Relaxed structures from a DFT study of these cases:
- a regular C-C bond with added 2 H near the interface of SiO2 on the polar faces of 4H-SiC (model 4)
- a regular C-C bond near the interface of SiO2 on the polar faces of 4H-SiC (model 4)

They can include metastable forms and reference structures, such as a clean host or a free molecule. Learned potentials proposed many of the starting structures, and made any amorphous part.

A periodic cell (C92H10O62Si118), relaxed in HSE06:
282
Lattice="11.0972 0 0 -0.4268 11.089 0 -0.2095 -0.4619 25.8273" pbc="T T T"
C 10.209 9.208 0.565
C 1.639 0.389 0.731
C 9.73 1.12 0.734
C 6.702 1.914 0.7
C 0.754 3.327 0.728
C 8.877 4.12 0.659
C 7.169 9.955 0.685
C 3.762 2.57 0.848
C 5.915 4.709 0.819
C 2.938 5.53 0.796
C -0.048 6.279 0.779
C 8.039 7.027 0.807
C 5.064 7.733 0.846
C 2.18 8.561 0.777
C 4.174 10.662 0.764
Si 6.311 0.146 1.269
Si 8.442 2.37 1.309
Si 1.675 6.788 1.324
Si 9.763 7.518 1.325
Si 0.798 9.742 1.326
Si 8.912 10.453 1.267
Si 3.343 0.838 1.396
Si 0.343 1.605 1.361
Si 2.472 3.814 1.373
Si 10.586 4.567 1.355
Si 7.619 5.301 1.39
Si 4.639 6.001 1.379
Si 6.765 8.235 1.4
Si 5.438 3.053 1.534
Si 3.836 8.968 1.536
C 6.346 0.125 3.206
C 0.357 1.596 3.247
C 8.463 2.347 3.222
C 10.596 4.556 3.247
C 1.658 6.79 3.234
C 9.758 7.523 3.23
C 0.789 9.724 3.227
C 8.906 10.458 3.189
C 3.35 0.844 3.282
C 2.484 3.81 3.27
C 7.617 5.292 3.276
C 4.651 6.014 3.277
C 6.771 8.255 3.28
C 5.471 3.057 3.366
C 3.805 8.985 3.367
Si 9.743 1.1 3.847
Si 1.636 0.361 3.877
Si 6.774 1.829 3.897
Si 3.753 2.571 3.924
Si 0.776 3.322 3.879
Si 8.896 4.059 3.881
Si 5.919 4.795 3.924
Si 2.927 5.54 3.875
Si -0.059 6.29 3.855
Si 8.056 7.022 3.883
Si 5.082 7.74 3.925
Si 2.07 8.499 3.894
Si 10.178 9.238 3.858
Si 7.198 9.983 3.858
Si 4.226 10.726 3.908
C 9.745 1.099 5.746
C -0.066 6.284 5.744
C 10.177 9.244 5.749
C 1.641 0.366 5.764
C 6.773 1.833 5.786
C 3.769 2.576 5.796
C 0.778 3.319 5.761
C 8.896 4.054 5.765
C 5.918 4.796 5.796
C 2.925 5.542 5.76
C 8.048 7.018 5.769
C 5.071 7.752 5.795
C 2.065 8.505 5.771
C 7.196 9.983 5.755
C 4.22 10.725 5.788
Si 8.05 0.607 6.411
Si 5.063 1.353 6.43
Si 2.061 2.095 6.405
Si 10.17 2.821 6.394
Si 7.197 3.56 6.417
Si 4.203 4.305 6.402
Si 1.211 5.048 6.373
Si 9.326 5.781 6.386
Si 6.342 6.518 6.417
Si 3.352 7.269 6.391
Si 0.357 8.009 6.386
Si 8.472 8.748 6.388
Si 5.496 9.486 6.413
Si 2.504 10.232 6.398
Si 10.604 10.967 6.389
C -0.058 -0.113 8.284
C 8.048 0.606 8.308
C 5.062 1.352 8.329
C 2.064 2.109 8.292
C 10.165 2.819 8.29
C 7.195 3.558 8.312
C 4.203 4.302 8.282
C 1.209 5.049 8.252
C 9.319 5.777 8.274
C 6.328 6.513 8.3
C 3.351 7.274 8.27
C 0.358 8.011 8.276
C 8.471 8.744 8.281
C 5.496 9.485 8.311
C 2.508 10.237 8.286
Si 1.659 0.387 8.906
Si 9.75 1.095 8.938
Si 3.773 2.588 8.932
Si 0.767 3.337 8.898
Si 8.902 4.058 8.929
Si 5.903 4.781 8.924
Si 2.92 5.542 8.864
Si -0.069 6.273 8.877
Si 8.035 7.01 8.891
Si 5.054 7.758 8.918
Si 2.075 8.509 8.886
Si 10.178 9.254 8.895
Si 7.206 9.974 8.938
Si 4.212 10.709 8.949
Si 6.773 1.837 8.954
C 2.916 5.545 10.716
C -0.069 6.278 10.746
C 1.678 0.407 10.782
C 9.752 1.089 10.842
C 3.761 2.6 10.829
C 0.746 3.351 10.775
C 8.899 4.064 10.83
C 5.891 4.763 10.813
C 8.028 7.004 10.757
C 5.052 7.751 10.808
C 2.074 8.515 10.757
C 10.19 9.262 10.771
C 7.216 9.968 10.835
C 6.777 1.831 10.851
C 4.219 10.7 10.854
Si 1.645 6.779 11.329
Si 9.749 7.521 11.318
Si 0.373 1.619 11.408
Si 2.444 3.851 11.372
Si 7.589 5.281 11.418
Si 4.606 6.012 11.39
Si 6.772 8.241 11.423
Si 0.813 9.773 11.365
Si 6.367 0.099 11.487
Si 3.391 0.882 11.478
Si 8.493 2.34 11.484
Si 5.464 3.031 11.492
Si 10.591 4.598 11.48
Si 3.758 8.959 11.471
Si 8.919 10.444 11.512
C 9.73 7.536 13.131
C 2.307 3.964 13.212
C 1.646 6.794 13.162
C 0.855 9.852 13.209
C 0.393 1.638 13.265
C 7.528 5.264 13.299
C 4.575 5.979 13.26
C 6.777 8.22 13.31
C 6.394 0.074 13.387
C 3.517 0.892 13.41
C 8.545 2.346 13.399
C 5.458 2.91 13.425
C 3.745 8.89 13.427
H 3.052 3.263 13.528
C 10.557 4.662 13.482
C 8.941 10.411 13.532
Si 2.85 5.584 13.848
Si 8.093 7 13.809
Si 1.725 0.457 13.89
Si 0.729 3.365 13.943
Si 5.792 4.724 13.914
Si -0.029 6.517 13.914
Si 5.094 7.652 13.908
Si 1.883 8.466 13.92
Si 10.354 9.124 13.922
Si 9.835 1.096 13.986
Si 6.874 1.804 14.007
Si 8.829 4.125 14.012
Si 4.246 10.601 13.961
Si 7.172 9.899 14.06
C 4.322 2.054 14.174
H 3.665 2.683 14.769
H 4.82 1.557 15.013
C 0.37 8.036 15.139
O 8.444 6.962 15.417
O 1.557 0.53 15.533
O 5.619 4.875 15.537
O 2.791 5.494 15.481
O 5.372 7.478 15.527
O 10.091 1.181 15.619
O 7.059 1.857 15.64
O 0.823 3.08 15.584
O 8.586 4.343 15.642
O 4.285 10.476 15.602
O 6.825 9.802 15.694
Si 0.479 1.585 16.166
H 0.347 8.097 16.22
Si 8.45 5.739 16.481
Si 5.595 6.192 16.501
Si 5.499 10.111 16.614
Si 2.896 5.485 17.088
Si 6.774 1.779 17.225
O 7.034 6.018 17.277
O 9.772 5.739 17.398
O 6.256 0.298 17.534
O 5.565 2.798 17.536
O 1.44 6.051 17.542
O 4.288 6.271 17.462
O 0.561 1.503 17.755
O 3.247 4.073 17.805
O 4.932 9.128 17.796
O 8.032 1.949 18.237
Si -0.029 6.201 18.227
O -0.332 7.765 18.544
Si 4.505 3.397 18.59
O 10.524 10.386 19.104
Si 0.256 0.88 19.21
Si 4.593 9.597 19.324
O 3.944 -0.286 19.436
O 3.771 2.27 19.438
O 5.425 4.284 19.612
O 0.025 5.255 19.559
Si -0.012 8.952 19.594
O 10.132 1.755 19.829
Si 8.514 1.942 19.797
O 1.586 8.999 19.757
O 5.946 10.012 20.044
O 1.611 0.938 20.093
Si 3.229 0.962 20.162
O 2.239 6.463 20.243
O 4.025 8.355 20.204
O 7.933 3.361 20.369
Si 2.523 8.014 20.629
O 7.967 0.754 20.768
Si 6.452 3.888 20.817
Si 1.062 5.462 20.764
O 8.241 9.269 20.953
O 10.562 8.492 21.056
Si 7.062 10.343 21.116
O 1.77 4.156 21.41
O 5.808 2.617 21.572
O 3.671 1.09 21.728
O 8.579 6.75 21.734
O 6.554 5.149 21.822
Si 9.157 8.259 21.797
O 0.374 6.189 22.035
O 2.137 8.204 22.206
Si 4.579 2.178 22.498
O 6.549 10.064 22.631
Si 7.481 6.101 22.735
O 3.781 3.522 22.912
Si 2.427 4.363 22.894
Si 1.377 7.02 23.028
O 2.588 5.941 23.3
O 6.625 7.369 23.366
O 9.205 8.563 23.401
Si 6.238 8.931 23.749
O 5.201 1.574 23.875
O 8.207 5.165 23.885
O 4.634 9.028 23.978
O 0.963 1.419 24.135
O 7.652 2.546 24.074
O 10.118 3.274 24.113
O 1.487 3.896 24.095
O -0.013 10.052 24.095
O 2.966 -0.343 24.171
O 0.335 7.463 24.185
Si 10.378 8.674 24.524
Si 8.643 3.736 24.591
Si 1.467 0.002 24.705
Si 0.464 2.843 24.709
Si 6.262 2.283 24.874
Si 3.459 9.623 24.902
O 7.031 9.425 25.074
O 5.737 3.836 25.246
O 2.447 8.333 25.235
H 9.531 0.671 25.462
H 2.76 5.076 25.534
H -0.258 5.805 25.513
H 7.789 6.56 25.544
H 3.622 2.118 25.583
H 4.794 7.282 25.582

A periodic cell (C92H10O62Si118, charge -1, net moment 1 μB), relaxed in HSE06:
282
Lattice="11.0972 0 0 -0.4268 11.089 0 -0.2095 -0.4619 25.8273" pbc="T T T"
C 10.213 9.211 0.563
C 1.643 0.392 0.727
C 9.735 1.122 0.73
C 6.705 1.916 0.695
C 0.759 3.329 0.722
C 8.881 4.122 0.656
C 7.174 9.957 0.687
C 3.766 2.573 0.842
C 5.918 4.712 0.814
C 2.942 5.533 0.791
C -0.044 6.281 0.775
C 8.044 7.03 0.803
C 5.068 7.736 0.84
C 2.184 8.563 0.772
C 4.178 10.664 0.758
Si 6.315 0.149 1.27
Si 8.446 2.372 1.309
Si 1.68 6.791 1.323
Si 9.768 7.52 1.324
Si 0.803 9.744 1.325
Si 8.917 10.456 1.269
Si 3.347 0.841 1.393
Si 0.347 1.607 1.359
Si 2.476 3.817 1.371
Si 10.591 4.57 1.354
Si 7.622 5.303 1.388
Si 4.643 6.004 1.377
Si 6.769 8.238 1.4
Si 5.442 3.056 1.531
Si 3.84 8.971 1.533
C 6.349 0.129 3.201
C 0.363 1.6 3.242
C 8.468 2.35 3.217
C 10.601 4.558 3.243
C 1.663 6.793 3.229
C 9.764 7.526 3.224
C 0.794 9.727 3.223
C 8.911 10.461 3.187
C 3.354 0.848 3.276
C 2.489 3.813 3.264
C 7.622 5.294 3.27
C 4.655 6.018 3.272
C 6.775 8.257 3.275
C 5.475 3.06 3.36
C 3.809 8.989 3.36
Si 9.749 1.105 3.848
Si 1.641 0.364 3.878
Si 6.778 1.833 3.897
Si 3.758 2.574 3.924
Si 0.782 3.325 3.88
Si 8.902 4.062 3.881
Si 5.923 4.799 3.922
Si 2.932 5.543 3.875
Si -0.054 6.293 3.855
Si 8.061 7.026 3.88
Si 5.085 7.745 3.924
Si 2.074 8.502 3.895
Si 10.183 9.242 3.859
Si 7.201 9.987 3.857
Si 4.229 10.73 3.907
C 9.751 1.105 5.74
C -0.059 6.286 5.74
C 10.182 9.248 5.744
C 7.198 9.988 5.747
C 1.646 0.37 5.76
C 6.777 1.837 5.779
C 3.774 2.579 5.79
C 0.785 3.321 5.758
C 8.903 4.057 5.76
C 5.923 4.801 5.788
C 2.93 5.544 5.754
C 8.056 7.022 5.758
C 5.074 7.76 5.787
C 2.071 8.507 5.768
C 4.223 10.73 5.782
Si 8.056 0.611 6.408
Si 5.066 1.356 6.432
Si 2.067 2.098 6.41
Si 10.178 2.825 6.4
Si 7.204 3.564 6.416
Si 4.208 4.307 6.403
Si 1.218 5.049 6.378
Si 9.332 5.784 6.386
Si 6.348 6.527 6.409
Si 3.358 7.27 6.393
Si 0.362 8.011 6.387
Si 8.474 8.754 6.384
Si 5.498 9.494 6.416
Si 2.508 10.235 6.402
Si 10.609 10.972 6.39
C -0.052 -0.108 8.278
C 8.056 0.611 8.293
C 5.066 1.354 8.321
C 2.074 2.11 8.291
C 10.176 2.824 8.292
C 7.203 3.564 8.301
C 4.212 4.303 8.276
C 1.218 5.049 8.253
C 9.325 5.783 8.268
C 6.336 6.53 8.277
C 3.358 7.272 8.267
C 0.361 8.012 8.27
C 8.47 8.754 8.267
C 5.494 9.498 8.31
C 2.511 10.238 8.285
Si 1.664 0.39 8.915
Si 9.753 1.099 8.94
Si 6.78 1.838 8.948
Si 3.785 2.588 8.947
Si 0.782 3.336 8.915
Si 8.908 4.062 8.935
Si 5.915 4.801 8.909
Si 2.931 5.537 8.873
Si -0.063 6.272 8.879
Si 8.039 7.021 8.884
Si 5.061 7.767 8.916
Si 2.08 8.506 8.885
Si 10.176 9.258 8.884
Si 7.206 9.985 8.939
Si 4.208 10.722 8.965
C 2.929 5.534 10.723
C -0.06 6.272 10.743
C 8.035 7.022 10.74
C 2.079 8.504 10.748
C 10.18 9.263 10.748
C 1.681 0.402 10.787
C 9.751 1.094 10.835
C 6.785 1.827 10.817
C 3.793 2.6 10.832
C 0.771 3.345 10.794
C 8.909 4.068 10.829
C 5.911 4.805 10.764
C 5.057 7.767 10.798
C 7.209 9.983 10.833
C 4.204 10.715 10.873
Si 1.657 6.764 11.33
Si 9.755 7.521 11.306
Si 0.803 9.755 11.336
Si 0.369 1.608 11.411
Si 2.49 3.827 11.403
Si 7.604 5.301 11.414
Si 4.626 6.022 11.38
Si 6.776 8.255 11.42
Si 6.352 0.122 11.493
Si 3.383 0.904 11.533
Si 8.479 2.345 11.49
Si 5.527 3.083 11.493
Si 10.608 4.586 11.488
Si 3.759 8.966 11.474
Si 8.915 10.45 11.507
C 9.752 7.519 13.114
C 4.609 6.001 13.245
C 1.67 6.747 13.161
C 0.792 9.747 13.162
C 0.374 1.597 13.265
C 5.735 3.123 13.257
C 2.392 3.894 13.258
C 7.612 5.352 13.285
C 6.785 8.248 13.308
C 6.351 0.111 13.396
C 8.548 2.342 13.396
C 3.74 8.881 13.417
C 3.335 0.741 13.481
C 10.603 4.626 13.484
C 8.93 10.408 13.524
H 3.165 3.221 13.633
Si 2.901 5.548 13.845
Si 8.124 7.04 13.804
Si 1.58 0.303 13.872
Si 5.89 4.777 13.853
Si -0.01 6.486 13.902
Si 5.101 7.665 13.9
Si 1.881 8.427 13.9
Si 10.331 9.082 13.916
Si 9.797 1.103 13.978
Si 6.811 1.888 13.971
Si 0.782 3.31 13.952
Si 8.847 4.133 13.991
Si 4.22 10.593 13.986
Si 7.152 9.936 14.054
H 4.411 2.43 14.515
C 3.681 1.644 14.611
C 0.368 8.009 15.131
O 8.468 7.01 15.42
O 1.337 0.322 15.513
O 5.695 4.917 15.493
O 2.818 5.5 15.483
O 5.379 7.508 15.526
O 9.992 1.213 15.624
H 3.291 1.401 15.586
O 6.998 1.905 15.621
O 0.847 2.986 15.589
O 8.618 4.373 15.626
O 4.271 10.369 15.617
O 6.844 9.834 15.7
Si 0.405 1.51 16.147
H 0.362 8.062 16.212
Si 8.474 5.767 16.459
Si 5.634 6.206 16.472
Si 5.507 10.103 16.614
Si 2.924 5.504 17.083
Si 6.735 1.802 17.194
O 7.067 6.046 17.274
O 9.8 5.759 17.384
O 6.201 0.325 17.512
O 1.474 6.096 17.542
O 4.333 6.258 17.452
O 5.557 2.842 17.558
O 0.546 1.452 17.738
O 3.224 4.103 17.846
O 4.98 9.127 17.827
O 7.998 1.938 18.227
Si -0.004 6.218 18.21
Si 4.492 3.426 18.603
O -0.322 7.773 18.561
O 10.507 10.386 19.142
Si 0.245 0.88 19.206
Si 4.601 9.62 19.329
O 3.931 -0.277 19.425
O 3.771 2.284 19.449
O 0.055 5.264 19.542
O 5.402 4.308 19.644
Si -0.012 8.956 19.611
O 10.123 1.775 19.804
Si 8.502 1.949 19.773
O 1.585 9.013 19.781
O 1.603 0.953 20.088
O 5.929 10.069 20.075
Si 3.222 0.972 20.155
O 4.035 8.384 20.224
O 2.264 6.478 20.253
O 7.922 3.368 20.356
Si 2.535 8.03 20.64
O 7.994 0.767 20.78
Si 6.447 3.892 20.819
Si 1.083 5.472 20.751
O 8.226 9.264 20.955
O 10.56 8.497 21.075
Si 7.07 10.363 21.128
O 1.786 4.164 21.401
O 5.812 2.616 21.577
O 3.667 1.091 21.725
O 8.583 6.751 21.741
O 6.558 5.145 21.837
Si 9.151 8.263 21.802
O 0.387 6.19 22.025
O 2.145 8.211 22.219
Si 4.579 2.176 22.494
O 6.566 10.08 22.646
Si 7.484 6.102 22.741
O 3.782 3.521 22.917
Si 2.431 4.366 22.89
Si 1.38 7.022 23.027
O 2.592 5.942 23.304
O 6.628 7.374 23.368
O 9.199 8.57 23.407
Si 6.245 8.938 23.752
O 5.202 1.573 23.873
O 8.214 5.169 23.891
O 4.639 9.035 23.972
O 0.966 1.42 24.131
O 7.653 2.549 24.07
O 10.119 3.271 24.109
O 1.484 3.897 24.084
O -0.009 10.052 24.091
O 2.969 -0.341 24.166
O 0.331 7.462 24.178
Si 10.379 8.676 24.524
Si 8.645 3.736 24.592
Si 1.47 0.002 24.703
Si 0.466 2.843 24.705
Si 6.263 2.284 24.871
Si 3.463 9.626 24.899
O 7.035 9.428 25.078
O 5.74 3.838 25.24
O 2.448 8.336 25.228
H 9.535 0.672 25.459
H 2.764 5.079 25.528
H -0.253 5.806 25.509
H 7.794 6.564 25.541
H 3.626 2.121 25.578
H 4.798 7.285 25.577

A periodic cell (C92H10O62Si118, charge -1, net moment 1 μB), relaxed in HSE06:
282
Lattice="11.0972 0 0 -0.4268 11.089 0 -0.2095 -0.4619 25.8273" pbc="T T T"
C 10.213 9.212 0.564
C 1.643 0.392 0.729
C 9.735 1.123 0.732
C 6.705 1.917 0.696
C 0.759 3.329 0.724
C 8.881 4.122 0.657
C 7.173 9.958 0.689
C 3.766 2.573 0.844
C 5.918 4.713 0.816
C 2.943 5.533 0.793
C -0.043 6.281 0.777
C 8.044 7.03 0.805
C 5.068 7.736 0.843
C 2.183 8.563 0.775
C 4.178 10.664 0.76
Si 6.315 0.15 1.271
Si 8.446 2.372 1.31
Si 1.68 6.791 1.325
Si 9.768 7.52 1.326
Si 0.803 9.745 1.328
Si 8.917 10.457 1.271
Si 3.347 0.841 1.396
Si 0.348 1.608 1.362
Si 2.476 3.817 1.373
Si 10.591 4.57 1.356
Si 7.623 5.304 1.389
Si 4.643 6.004 1.379
Si 6.769 8.238 1.402
Si 5.442 3.056 1.533
Si 3.84 8.971 1.535
C 6.35 0.129 3.203
C 0.364 1.6 3.244
C 8.469 2.35 3.218
C 10.603 4.559 3.244
C 1.664 6.793 3.232
C 9.765 7.527 3.227
C 0.795 9.728 3.225
C 8.911 10.462 3.189
C 3.355 0.848 3.278
C 2.49 3.814 3.266
C 7.623 5.295 3.272
C 4.656 6.018 3.274
C 6.776 8.258 3.277
C 5.477 3.061 3.361
C 3.81 8.989 3.363
Si 1.642 0.365 3.881
Si 9.75 1.105 3.85
Si 6.779 1.833 3.898
Si 3.759 2.575 3.926
Si 0.783 3.325 3.883
Si 8.903 4.063 3.882
Si 5.924 4.799 3.924
Si 2.933 5.543 3.878
Si -0.052 6.293 3.858
Si 8.063 7.026 3.883
Si 5.086 7.745 3.927
Si 2.075 8.502 3.897
Si 10.184 9.242 3.861
Si 7.202 9.987 3.859
Si 4.23 10.73 3.909
C 9.753 1.104 5.742
C -0.057 6.286 5.742
C 10.184 9.248 5.747
C 7.199 9.988 5.749
C 1.648 0.37 5.763
C 6.779 1.838 5.78
C 3.776 2.579 5.792
C 0.788 3.321 5.76
C 8.905 4.058 5.761
C 5.925 4.801 5.79
C 2.932 5.544 5.757
C 8.057 7.023 5.761
C 5.076 7.759 5.79
C 2.072 8.508 5.77
C 4.224 10.73 5.784
Si 8.058 0.611 6.41
Si 5.069 1.356 6.433
Si 2.07 2.098 6.414
Si 10.18 2.825 6.401
Si 7.207 3.565 6.416
Si 4.21 4.307 6.406
Si 1.22 5.049 6.382
Si 9.335 5.785 6.388
Si 6.349 6.527 6.411
Si 3.358 7.27 6.396
Si 0.363 8.011 6.391
Si 8.477 8.754 6.386
Si 5.499 9.493 6.418
Si 2.51 10.235 6.405
Si 10.612 10.972 6.393
C -0.05 -0.108 8.282
C 8.058 0.611 8.297
C 5.071 1.353 8.322
C 2.079 2.109 8.295
C 10.179 2.823 8.29
C 7.208 3.565 8.302
C 4.216 4.302 8.279
C 1.22 5.048 8.256
C 9.329 5.784 8.27
C 6.338 6.53 8.281
C 3.358 7.272 8.268
C 0.362 8.012 8.274
C 8.473 8.755 8.27
C 5.496 9.497 8.312
C 2.513 10.238 8.288
Si 1.667 0.391 8.919
Si 9.757 1.1 8.941
Si 6.784 1.841 8.945
Si 3.788 2.588 8.95
Si 0.785 3.334 8.921
Si 8.916 4.063 8.934
Si 5.919 4.8 8.905
Si 2.933 5.536 8.882
Si -0.057 6.271 8.887
Si 8.043 7.022 8.884
Si 5.06 7.766 8.917
Si 2.081 8.506 8.891
Si 10.18 9.258 8.89
Si 7.208 9.985 8.94
Si 4.21 10.721 8.967
C 2.937 5.531 10.723
C -0.055 6.271 10.75
C 8.038 7.026 10.742
C 1.681 0.403 10.79
C 9.753 1.092 10.837
C 6.793 1.837 10.826
C 3.797 2.598 10.836
C 0.773 3.335 10.787
C 8.919 4.072 10.828
C 5.921 4.803 10.769
C 5.058 7.766 10.798
C 2.077 8.504 10.753
C 10.183 9.264 10.755
C 7.209 9.985 10.835
C 4.204 10.715 10.878
Si 1.664 6.758 11.345
Si 9.761 7.52 11.312
Si 0.806 9.758 11.348
Si 0.373 1.614 11.415
Si 5.515 3.083 11.439
Si 7.617 5.305 11.402
Si 4.619 6.022 11.38
Si 6.773 8.256 11.421
Si 6.352 0.12 11.492
Si 3.373 0.906 11.537
Si 8.495 2.349 11.481
Si 2.479 3.831 11.462
Si 10.626 4.583 11.504
Si 3.755 8.962 11.472
Si 8.916 10.45 11.511
C 9.738 7.523 13.121
C 2.329 3.941 13.223
C 4.594 6.003 13.244
C 1.665 6.778 13.172
C 0.787 9.768 13.175
C 0.363 1.611 13.267
C 5.652 3.105 13.304
C 7.589 5.332 13.277
C 6.774 8.245 13.309
C 6.349 0.107 13.399
C 8.517 2.357 13.392
C 3.734 8.877 13.412
C 3.358 0.738 13.49
C 10.572 4.634 13.495
C 8.922 10.415 13.527
H 4.654 2.847 13.672
Si 2.867 5.504 13.829
Si 8.111 7.034 13.801
Si 1.58 0.332 13.885
Si 0.808 3.341 13.931
Si 5.88 4.829 13.868
Si -0.013 6.49 13.904
Si 5.084 7.663 13.899
Si 1.867 8.44 13.912
Si 10.326 9.091 13.923
Si 9.794 1.115 13.977
Si 6.825 1.85 14
Si 8.843 4.141 14.003
Si 4.215 10.571 13.973
Si 7.155 9.929 14.056
H 3.187 2.715 14.536
C 3.567 1.707 14.6
C 0.353 8.019 15.141
O 8.441 6.998 15.417
O 1.338 0.352 15.524
O 5.682 4.922 15.5
O 2.812 5.518 15.481
O 5.367 7.511 15.527
O 9.985 1.232 15.62
H 3.852 1.323 15.568
O 6.989 1.896 15.636
O 0.824 3.018 15.584
O 8.582 4.368 15.635
O 4.276 10.383 15.608
O 6.842 9.833 15.702
Si 0.401 1.545 16.143
H 0.339 8.069 16.222
Si 8.452 5.764 16.467
Si 5.613 6.216 16.483
Si 5.504 10.1 16.613
Si 2.907 5.505 17.075
Si 6.729 1.797 17.214
O 7.046 6.051 17.282
O 9.779 5.758 17.389
O 6.194 0.319 17.518
O 1.455 6.087 17.544
O 4.314 6.263 17.46
O 5.551 2.839 17.563
O 0.525 1.476 17.738
O 3.219 4.104 17.84
O 4.97 9.125 17.823
O 7.993 1.934 18.238
Si -0.021 6.216 18.211
Si 4.483 3.43 18.605
O -0.336 7.773 18.559
O 10.503 10.391 19.132
Si 0.238 0.886 19.2
Si 4.594 9.619 19.328
O 3.929 -0.274 19.424
O 3.765 2.288 19.451
O 0.037 5.266 19.546
O 5.397 4.311 19.643
Si -0.02 8.96 19.605
O 10.117 1.772 19.817
Si 8.498 1.948 19.786
O 1.578 9.013 19.773
O 1.597 0.953 20.082
O 5.926 10.062 20.072
Si 3.215 0.974 20.154
O 4.025 8.383 20.221
O 2.251 6.478 20.251
O 7.917 3.369 20.361
Si 2.524 8.031 20.635
O 7.982 0.767 20.787
Si 6.44 3.895 20.82
Si 1.07 5.473 20.751
O 8.222 9.265 20.956
O 10.555 8.502 21.07
Si 7.062 10.36 21.129
O 1.775 4.166 21.401
O 5.805 2.618 21.576
O 3.66 1.091 21.725
O 8.58 6.753 21.741
O 6.554 5.147 21.839
Si 9.149 8.265 21.802
O 0.378 6.193 22.026
O 2.136 8.214 22.214
Si 4.572 2.177 22.494
O 6.558 10.077 22.647
Si 7.482 6.102 22.742
O 3.774 3.522 22.914
Si 2.424 4.369 22.889
Si 1.375 7.024 23.024
O 2.587 5.945 23.3
O 6.627 7.373 23.371
O 9.199 8.572 23.406
Si 6.242 8.936 23.755
O 5.197 1.577 23.873
O 8.214 5.168 23.89
O 4.636 9.031 23.976
O 0.97 1.422 24.132
O 7.65 2.549 24.071
O 10.117 3.267 24.111
O 1.478 3.902 24.085
O -0.011 10.056 24.093
O 2.968 -0.342 24.168
O 0.33 7.466 24.18
Si 10.377 8.679 24.525
Si 8.644 3.735 24.593
Si 1.47 0.004 24.704
Si 0.465 2.844 24.707
Si 6.261 2.285 24.871
Si 3.462 9.625 24.902
O 7.034 9.428 25.079
O 5.739 3.84 25.242
O 2.447 8.336 25.231
H 9.536 0.672 25.461
H 2.764 5.079 25.53
H -0.253 5.807 25.51
H 7.794 6.565 25.542
H 3.624 2.121 25.58
H 4.799 7.285 25.579
